Relaxed structures from a DFT study of Mn on Ir's site at the top of the slip by 1/6[11-2] on (111) in Ir (Fm-3m)

They can include metastable forms and reference structures, such as a clean host or a free molecule. Learned potentials proposed many of the starting structures, and made any amorphous part.

A guest at one site (Ir119Mn, net moment 2.8 μB), relaxed in r2SCAN with the slip held:
120
Lattice="8.1569 -4.7094 0 0 9.4187 0 -0.571 1.2401 22.2693" pbc="T T T"
Ir 5.441 -1.567 1.078
Ir 1.364 0.787 1.081
Ir 4.074 0.788 1.08
Ir 6.796 0.781 1.078
Ir 0.006 3.136 1.083
Ir 2.719 3.136 1.08
Ir 5.432 3.136 1.083
Ir 1.363 5.495 1.078
Ir 4.075 5.495 1.077
Ir 6.798 5.491 1.078
Ir -0.002 7.852 1.078
Ir 2.719 7.855 1.083
Ir 4.072 -0.774 3.296
Ir 6.797 -0.785 3.295
Ir 0.012 1.57 3.294
Mn 2.719 1.57 3.295
Ir 5.426 1.57 3.296
Ir 1.365 3.913 3.295
Ir 4.072 3.914 3.295
Ir 6.798 3.925 3.296
Ir 0 6.28 3.296
Ir 2.719 6.279 3.295
Ir 5.438 6.279 3.295
Ir 1.366 8.645 3.295
Ir 6.799 -2.351 5.515
Ir 2.719 0.002 5.513
Ir 5.432 0.003 5.51
Ir 1.363 2.354 5.513
Ir 4.074 2.352 5.513
Ir 6.796 2.358 5.515
Ir -0.002 4.707 5.514
Ir 2.719 4.703 5.509
Ir 5.44 4.707 5.515
Ir 1.363 7.064 5.515
Ir 4.076 7.063 5.514
Ir 0.006 9.422 5.51
Ir 5.434 -1.569 7.731
Ir 1.362 0.786 7.731
Ir 4.077 0.785 7.731
Ir 6.794 0.788 7.731
Ir -0.004 3.141 7.739
Ir 2.718 3.137 7.731
Ir 5.443 3.142 7.738
Ir 1.358 5.491 7.73
Ir 4.079 5.49 7.731
Ir 6.801 5.498 7.731
Ir 0.004 7.849 7.731
Ir 2.718 7.846 7.739
Ir 4.08 -0.785 9.94
Ir 6.799 -0.786 9.932
Ir 0 1.568 9.94
Ir 2.719 1.571 9.934
Ir 5.437 1.569 9.94
Ir 1.361 3.926 9.939
Ir 4.077 3.924 9.94
Ir 6.795 3.924 9.931
Ir 0.001 6.279 9.938
Ir 2.719 6.281 9.931
Ir 5.438 6.28 9.938
Ir 1.359 8.634 9.941
Ir 4.867 -1.9 12.262
Ir 7.586 -1.9 12.261
Ir 0.788 0.455 12.262
Ir 3.507 0.455 12.261
Ir 6.227 0.455 12.262
Ir 2.148 2.809 12.261
Ir 4.868 2.81 12.26
Ir 7.585 2.81 12.26
Ir 0.788 5.165 12.261
Ir 3.508 5.165 12.26
Ir 6.226 5.164 12.261
Ir 2.148 7.52 12.263
Ir 7.585 -3.469 14.467
Ir 3.508 -1.115 14.468
Ir 6.227 -1.115 14.467
Ir 2.148 1.241 14.465
Ir 4.866 1.241 14.467
Ir 7.586 1.24 14.468
Ir 0.79 3.595 14.465
Ir 3.506 3.594 14.465
Ir 6.227 3.594 14.467
Ir 2.148 5.949 14.466
Ir 4.868 5.95 14.468
Ir 0.788 8.304 14.467
Ir 6.226 -2.685 16.684
Ir 2.148 -0.33 16.684
Ir 4.867 -0.329 16.684
Ir 7.585 -0.33 16.684
Ir 0.789 2.025 16.684
Ir 3.507 2.025 16.683
Ir 6.226 2.025 16.684
Ir 2.148 4.379 16.684
Ir 4.867 4.38 16.684
Ir 7.586 4.38 16.683
Ir 0.789 6.735 16.684
Ir 3.507 6.734 16.683
Ir 4.867 -1.9 18.905
Ir 7.586 -1.899 18.903
Ir 0.789 0.454 18.903
Ir 3.507 0.455 18.903
Ir 6.224 0.457 18.911
Ir 2.148 2.81 18.909
Ir 4.867 2.811 18.903
Ir 7.586 2.81 18.906
Ir 0.788 5.164 18.903
Ir 3.508 5.164 18.904
Ir 6.229 5.166 18.911
Ir 2.148 7.517 18.911
Ir 7.583 -3.471 21.12
Ir 3.509 -1.11 21.127
Ir 6.229 -1.118 21.127
Ir 2.148 1.242 21.127
Ir 4.87 1.239 21.119
Ir 7.59 1.239 21.128
Ir 0.79 3.594 21.127
Ir 3.506 3.594 21.127
Ir 6.224 3.592 21.127
Ir 4.863 5.949 21.128
Ir 2.148 5.952 21.12
Ir 0.787 8.308 21.128

A guest at one site (Ir119Mn, net moment 2.9 μB), relaxed in r2SCAN with the slip held:
120
Lattice="8.1569 -4.7094 0 0 9.4187 0 -0.571 1.2401 22.2693" pbc="T T T"
Ir 5.439 -1.57 1.075
Ir 1.36 0.785 1.075
Ir 4.078 0.786 1.076
Ir 6.797 0.785 1.076
Ir -0.002 3.14 1.077
Ir 2.719 3.139 1.076
Ir 5.439 3.14 1.076
Ir 1.359 5.495 1.075
Ir 4.078 5.494 1.075
Ir 6.798 5.494 1.076
Ir -0.001 7.849 1.075
Ir 2.719 7.848 1.078
Ir 4.078 -0.785 3.293
Ir 6.795 -0.783 3.303
Ir 0 1.571 3.293
Ir 2.719 1.57 3.301
Ir 5.437 1.571 3.293
Ir 1.36 3.924 3.293
Ir 4.079 3.924 3.293
Ir 6.8 3.926 3.303
Ir 0 6.279 3.295
Ir 2.719 6.277 3.303
Ir 5.438 6.278 3.294
Ir 1.36 8.634 3.293
Ir 6.799 -2.359 5.52
Ir 2.72 0.001 5.52
Ir 5.442 -0.001 5.511
Ir 1.361 2.356 5.52
Ir 4.078 2.354 5.521
Ir 6.795 2.351 5.521
Ir 0.004 4.71 5.519
Ir 2.72 4.713 5.512
Ir 5.434 4.709 5.521
Ir 1.357 7.067 5.52
Ir 4.08 7.068 5.518
Ir -0.007 9.414 5.505
Ir 5.44 -1.567 7.735
Ir 1.361 0.786 7.721
Ir 4.068 0.789 7.75
Ir 6.797 0.783 7.737
Ir 0.009 3.138 7.74
Ir 2.716 3.129 7.75
Ir 5.429 3.134 7.744
Ir 1.364 5.496 7.736
Ir 4.077 5.494 7.736
Ir 6.802 5.491 7.737
Ir 0 7.854 7.738
Ir 2.722 7.857 7.74
Ir 4.071 -0.795 9.935
Ir 6.794 -0.786 9.938
Ir 0.014 1.574 9.926
Ir 5.426 1.568 9.941
Ir 1.347 3.922 9.935
Ir 4.07 3.916 9.941
Ir 6.798 3.924 9.943
Ir 0 6.28 9.94
Ir 2.717 6.277 9.937
Ir 5.44 6.28 9.939
Ir 1.371 8.645 9.928
Mn 2.735 1.579 9.986
Ir 0.799 0.462 12.237
Ir 4.864 -1.899 12.26
Ir 7.587 -1.9 12.256
Ir 3.52 0.445 12.267
Ir 6.224 0.457 12.258
Ir 2.146 2.826 12.267
Ir 4.854 2.802 12.253
Ir 7.583 2.812 12.261
Ir 0.787 5.161 12.26
Ir 3.509 5.163 12.258
Ir 6.226 5.161 12.261
Ir 2.148 7.52 12.256
Ir 7.588 -3.469 14.459
Ir 3.506 -1.118 14.473
Ir 6.226 -1.116 14.464
Ir 2.148 1.24 14.452
Ir 4.868 1.242 14.468
Ir 7.584 1.24 14.464
Ir 0.785 3.596 14.474
Ir 3.508 3.594 14.468
Ir 6.228 3.595 14.464
Ir 2.147 5.95 14.463
Ir 4.867 5.948 14.465
Ir 0.79 8.307 14.459
Ir 6.227 -2.685 16.681
Ir 2.146 -0.329 16.682
Ir 4.867 -0.33 16.683
Ir 7.587 -0.331 16.678
Ir 0.789 2.023 16.682
Ir 3.507 2.025 16.681
Ir 6.226 2.026 16.684
Ir 2.149 4.379 16.684
Ir 4.868 4.38 16.683
Ir 7.586 4.38 16.681
Ir 0.788 6.735 16.681
Ir 3.506 6.736 16.678
Ir 4.867 -1.9 18.903
Ir 7.585 -1.899 18.904
Ir 0.788 0.455 18.903
Ir 3.508 0.455 18.904
Ir 6.226 0.455 18.906
Ir 2.149 2.81 18.904
Ir 4.867 2.81 18.902
Ir 7.586 2.81 18.904
Ir 0.788 5.165 18.903
Ir 3.508 5.165 18.904
Ir 6.226 5.165 18.906
Ir 2.148 7.52 18.906
Ir 7.586 -3.469 21.124
Ir 3.508 -1.115 21.125
Ir 6.227 -1.115 21.124
Ir 2.148 1.241 21.123
Ir 4.866 1.241 21.127
Ir 7.586 1.241 21.125
Ir 0.789 3.595 21.123
Ir 3.507 3.593 21.123
Ir 6.226 3.595 21.125
Ir 2.148 5.949 21.124
Ir 4.867 5.95 21.125
Ir 0.789 8.304 21.125

A guest at one site (Ir119Mn, net moment 2.8 μB), relaxed in r2SCAN with the slip held:
120
Lattice="8.1569 -4.7094 0 0 9.4187 0 -0.571 1.2401 22.2693" pbc="T T T"
Ir 5.435 -1.569 1.082
Ir 1.359 0.785 1.08
Ir 4.079 0.786 1.074
Ir 6.798 0.785 1.077
Ir 0 3.14 1.074
Ir 2.72 3.139 1.074
Ir 5.441 3.141 1.084
Ir 1.359 5.491 1.082
Ir 4.079 5.494 1.076
Ir 6.797 5.495 1.074
Ir 0 7.848 1.073
Ir 2.719 7.848 1.074
Ir 4.081 -0.786 3.292
Ir 6.801 -0.786 3.298
Ir 0.002 1.57 3.297
Ir 2.717 1.568 3.299
Ir 5.435 1.567 3.298
Ir 1.36 3.927 3.292
Ir 4.074 3.924 3.299
Ir 6.795 3.923 3.292
Ir -0.001 6.283 3.298
Ir 2.72 6.283 3.298
Ir 5.44 6.277 3.297
Ir 1.36 8.636 3.297
Ir 6.803 -2.358 5.524
Ir 2.715 0.003 5.523
Ir 5.437 -0.004 5.52
Ir 1.36 2.351 5.524
Ir 4.073 2.351 5.526
Ir 6.796 2.356 5.52
Ir 0.003 4.711 5.52
Ir 2.715 4.711 5.52
Ir 5.438 4.707 5.52
Ir 1.36 7.07 5.524
Ir 4.081 7.067 5.52
Ir 0.002 9.419 5.519
Ir 5.438 -1.57 7.736
Mn 1.353 0.782 7.745
Ir 4.065 0.785 7.736
Ir 6.797 0.784 7.734
Ir 0.01 3.129 7.735
Ir 2.712 3.127 7.736
Ir 5.439 3.141 7.734
Ir 1.359 5.494 7.736
Ir 4.078 5.495 7.733
Ir 6.811 5.495 7.734
Ir 0.007 7.86 7.734
Ir 2.715 7.863 7.736
Ir 4.07 -0.781 9.934
Ir 6.794 -0.787 9.936
Ir 0.006 1.563 9.931
Ir 2.717 1.569 9.934
Ir 5.44 1.574 9.937
Ir 1.359 3.915 9.933
Ir 4.084 3.925 9.937
Ir 6.804 3.928 9.93
Ir 0 6.277 9.937
Ir 2.715 6.277 9.936
Ir 5.436 6.281 9.935
Ir 1.358 8.643 9.929
Ir 4.867 -1.898 12.259
Ir 7.585 -1.899 12.262
Ir 0.793 0.458 12.252
Ir 3.508 0.453 12.263
Ir 6.225 0.458 12.26
Ir 2.146 2.811 12.263
Ir 4.864 2.808 12.261
Ir 7.587 2.81 12.257
Ir 0.789 5.164 12.26
Ir 3.508 5.161 12.26
Ir 6.227 5.166 12.256
Ir 2.148 7.518 12.261
Ir 7.586 -3.47 14.464
Ir 3.507 -1.115 14.467
Ir 6.227 -1.115 14.463
Ir 2.147 1.24 14.465
Ir 4.867 1.24 14.466
Ir 7.586 1.241 14.464
Ir 0.788 3.595 14.466
Ir 3.508 3.595 14.466
Ir 6.227 3.596 14.466
Ir 4.868 5.949 14.464
Ir 2.149 5.951 14.462
Ir 0.787 8.304 14.463
Ir 6.226 -2.684 16.681
Ir 2.148 -0.33 16.683
Ir 4.866 -0.33 16.684
Ir 7.586 -0.329 16.68
Ir 0.789 2.024 16.683
Ir 3.508 2.025 16.681
Ir 6.227 2.025 16.682
Ir 2.147 4.379 16.681
Ir 4.867 4.38 16.684
Ir 7.586 4.379 16.682
Ir 0.788 6.735 16.683
Ir 3.507 6.734 16.681
Ir 4.867 -1.9 18.905
Ir 7.587 -1.899 18.903
Ir 0.788 0.456 18.904
Ir 3.507 0.456 18.906
Ir 6.226 0.456 18.906
Ir 2.147 2.809 18.903
Ir 4.867 2.81 18.905
Ir 7.586 2.81 18.906
Ir 0.788 5.165 18.904
Ir 3.508 5.164 18.906
Ir 6.226 5.165 18.905
Ir 2.148 7.519 18.906
Ir 7.586 -3.469 21.125
Ir 3.508 -1.114 21.125
Ir 6.226 -1.114 21.125
Ir 2.147 1.241 21.125
Ir 4.867 1.24 21.126
Ir 7.586 1.241 21.125
Ir 0.788 3.595 21.125
Ir 3.508 3.595 21.126
Ir 6.226 3.595 21.125
Ir 2.148 5.949 21.125
Ir 4.867 5.949 21.126
Ir 0.788 8.303 21.125

A guest at one site (Ir119Mn, net moment 2.5 μB), relaxed in r2SCAN with the slip held:
120
Lattice="8.1569 -4.7094 0 0 9.4187 0 -0.571 1.2401 22.2693" pbc="T T T"
Ir 5.44 -1.573 1.078
Ir 1.36 0.786 1.077
Ir 4.081 0.783 1.071
Ir 6.801 0.784 1.079
Ir 0.001 3.139 1.077
Ir 2.718 3.139 1.078
Ir 5.435 3.136 1.078
Ir 1.36 5.497 1.071
Ir 4.074 5.493 1.078
Ir 6.795 5.493 1.072
Ir -0.001 7.853 1.078
Ir 2.72 7.853 1.078
Ir 4.081 -0.782 3.298
Ir 6.803 -0.788 3.302
Ir 0.005 1.572 3.301
Ir 2.715 1.572 3.299
Ir 5.437 1.567 3.299
Ir 1.36 3.921 3.299
Ir 4.073 3.921 3.303
Ir 6.795 3.927 3.298
Ir 0.003 6.28 3.298
Ir 2.716 6.279 3.298
Ir 5.439 6.276 3.298
Ir 1.359 8.64 3.303
Ir 6.811 -2.355 5.517
Ir 2.713 0.012 5.517
Ir 5.439 0 5.517
Mn 1.359 2.354 5.515
Ir 4.065 2.354 5.517
Ir 6.798 2.355 5.518
Ir 0.006 4.698 5.516
Ir 2.712 4.698 5.516
Ir 5.437 4.709 5.517
Ir 1.36 7.065 5.517
Ir 4.079 7.064 5.517
Ir 0.006 9.431 5.517
Ir 5.44 -1.566 7.732
Ir 1.358 0.791 7.729
Ir 4.073 0.787 7.726
Ir 6.796 0.782 7.731
Ir 0.006 3.135 7.729
Ir 2.714 3.137 7.727
Ir 5.436 3.143 7.731
Ir 1.359 5.489 7.725
Ir 4.08 5.491 7.731
Ir 6.803 5.498 7.727
Ir 0.004 7.849 7.732
Ir 2.716 7.849 7.731
Ir 4.075 -0.785 9.936
Ir 6.8 -0.78 9.944
Ir -0.004 1.568 9.939
Ir 2.719 1.57 9.938
Ir 5.436 1.573 9.935
Ir 1.359 3.923 9.938
Ir 4.075 3.923 9.942
Ir 6.799 3.925 9.936
Ir -0.001 6.276 9.936
Ir 2.721 6.276 9.935
Ir 5.439 6.28 9.936
Ir 1.365 8.635 9.943
Ir 4.868 -1.9 12.26
Ir 7.586 -1.899 12.264
Ir 0.789 0.455 12.263
Ir 3.508 0.455 12.262
Ir 6.226 0.452 12.255
Ir 2.147 2.809 12.259
Ir 4.868 2.811 12.262
Ir 7.585 2.811 12.26
Ir 0.79 5.165 12.262
Ir 3.508 5.165 12.261
Ir 6.227 5.166 12.259
Ir 2.145 7.521 12.255
Ir 7.585 -3.47 14.466
Ir 3.507 -1.115 14.464
Ir 6.226 -1.115 14.466
Ir 2.149 1.24 14.466
Ir 4.867 1.241 14.467
Ir 7.585 1.24 14.463
Ir 0.79 3.596 14.467
Ir 3.508 3.595 14.465
Ir 6.227 3.595 14.465
Ir 2.148 5.949 14.465
Ir 4.866 5.95 14.467
Ir 0.789 8.304 14.468
Ir 6.227 -2.684 16.683
Ir 2.148 -0.33 16.684
Ir 4.867 -0.33 16.684
Ir 7.587 -0.33 16.681
Ir 0.788 2.025 16.682
Ir 3.507 2.026 16.684
Ir 6.227 2.025 16.684
Ir 2.147 4.379 16.683
Ir 4.867 4.379 16.684
Ir 7.586 4.38 16.684
Ir 0.788 6.734 16.683
Ir 3.507 6.735 16.684
Ir 4.867 -1.9 18.906
Ir 7.586 -1.899 18.906
Ir 0.789 0.455 18.906
Ir 3.508 0.455 18.906
Ir 6.226 0.456 18.905
Ir 2.148 2.81 18.905
Ir 4.867 2.81 18.906
Ir 7.586 2.81 18.906
Ir 0.788 5.164 18.906
Ir 3.508 5.165 18.907
Ir 6.226 5.164 18.905
Ir 2.148 7.519 18.905
Ir 7.586 -3.47 21.123
Ir 3.507 -1.115 21.125
Ir 6.226 -1.114 21.123
Ir 2.148 1.24 21.123
Ir 4.865 1.241 21.131
Ir 7.586 1.24 21.123
Ir 0.788 3.595 21.129
Ir 3.508 3.596 21.123
Ir 6.226 3.595 21.126
Ir 2.148 5.949 21.123
Ir 4.869 5.951 21.131
Ir 0.789 8.302 21.131

A guest at one site (Ir119Mn, net moment 2.8 μB), relaxed in r2SCAN with the slip held:
120
Lattice="8.1569 -4.7094 0 0 9.4187 0 -0.571 1.2401 22.2693" pbc="T T T"
Ir 5.438 -1.57 1.076
Mn 1.36 0.785 1.075
Ir 4.066 0.785 1.075
Ir 6.797 0.785 1.075
Ir 0.006 3.13 1.075
Ir 2.712 3.128 1.075
Ir 5.438 3.14 1.076
Ir 1.359 5.494 1.075
Ir 4.078 5.494 1.075
Ir 6.81 5.494 1.076
Ir 0.006 7.861 1.076
Ir 2.713 7.859 1.076
Ir 4.072 -0.782 3.288
Ir 6.795 -0.787 3.292
Ir 0.004 1.567 3.291
Ir 2.716 1.568 3.292
Ir 5.437 1.573 3.293
Ir 1.359 3.918 3.288
Ir 4.08 3.922 3.293
Ir 6.803 3.928 3.288
Ir 0.003 6.279 3.292
Ir 2.716 6.278 3.292
Ir 5.439 6.283 3.292
Ir 1.359 8.638 3.29
Ir 6.794 -2.353 5.522
Ir 2.718 0 5.515
Ir 5.436 0.003 5.514
Ir 1.359 2.353 5.515
Ir 4.081 2.356 5.522
Ir 6.801 2.355 5.515
Ir -0.001 4.706 5.514
Ir 2.72 4.706 5.514
Ir 5.441 4.713 5.515
Ir 1.359 7.061 5.521
Ir 4.074 7.065 5.514
Ir 0.001 9.42 5.515
Ir 5.44 -1.571 7.728
Ir 1.359 0.785 7.729
Ir 4.079 0.784 7.736
Ir 6.797 0.785 7.733
Ir 0 3.14 7.735
Ir 2.719 3.141 7.736
Ir 5.435 3.138 7.727
Ir 1.36 5.497 7.728
Ir 4.078 5.494 7.733
Ir 6.797 5.494 7.735
Ir -0.001 7.849 7.735
Ir 2.719 7.849 7.735
Ir 4.077 -0.786 9.939
Ir 6.797 -0.785 9.937
Ir 0.001 1.57 9.938
Ir 2.719 1.569 9.937
Ir 5.438 1.571 9.938
Ir 1.357 3.924 9.937
Ir 4.079 3.924 9.939
Ir 6.798 3.925 9.937
Ir 0.001 6.279 9.938
Ir 2.719 6.279 9.938
Ir 5.438 6.279 9.937
Ir 1.359 8.635 9.937
Ir 4.867 -1.9 12.261
Ir 7.587 -1.9 12.26
Ir 0.788 0.456 12.26
Ir 3.507 0.456 12.264
Ir 6.227 0.456 12.262
Ir 2.15 2.81 12.261
Ir 4.866 2.809 12.263
Ir 7.586 2.81 12.262
Ir 0.788 5.164 12.262
Ir 3.506 5.164 12.262
Ir 6.226 5.165 12.261
Ir 2.148 7.52 12.262
Ir 7.586 -3.469 14.466
Ir 3.508 -1.115 14.467
Ir 6.225 -1.114 14.467
Ir 2.148 1.241 14.467
Ir 4.867 1.24 14.468
Ir 7.586 1.24 14.467
Ir 0.789 3.594 14.467
Ir 3.509 3.596 14.469
Ir 6.226 3.595 14.467
Ir 2.148 5.95 14.467
Ir 4.867 5.949 14.467
Ir 0.788 8.303 14.467
Ir 6.226 -2.684 16.681
Ir 2.147 -0.33 16.681
Ir 4.865 -0.328 16.69
Ir 7.586 -0.33 16.681
Ir 0.788 2.025 16.687
Ir 3.508 2.026 16.682
Ir 6.226 2.025 16.684
Ir 2.148 4.38 16.682
Ir 4.869 4.381 16.69
Ir 7.586 4.379 16.681
Ir 0.789 6.732 16.69
Ir 3.507 6.734 16.684
Ir 4.87 -1.903 18.908
Ir 7.587 -1.9 18.907
Ir 0.789 0.457 18.907
Ir 3.511 0.454 18.9
Ir 6.231 0.454 18.908
Ir 2.147 2.809 18.907
Ir 4.864 2.807 18.908
Ir 7.585 2.814 18.908
Ir 0.788 5.168 18.9
Ir 3.503 5.164 18.908
Ir 6.223 5.163 18.9
Ir 2.149 7.524 18.908
Ir 7.59 -3.468 21.128
Ir 3.51 -1.112 21.127
Ir 6.233 -1.118 21.132
Ir 2.144 1.243 21.129
Ir 4.866 1.237 21.127
Ir 7.589 1.241 21.127
Ir 0.789 3.59 21.13
Ir 3.502 3.591 21.132
Ir 6.224 3.597 21.127
Ir 2.145 5.95 21.127
Ir 4.868 5.946 21.127
Ir 0.789 8.311 21.132
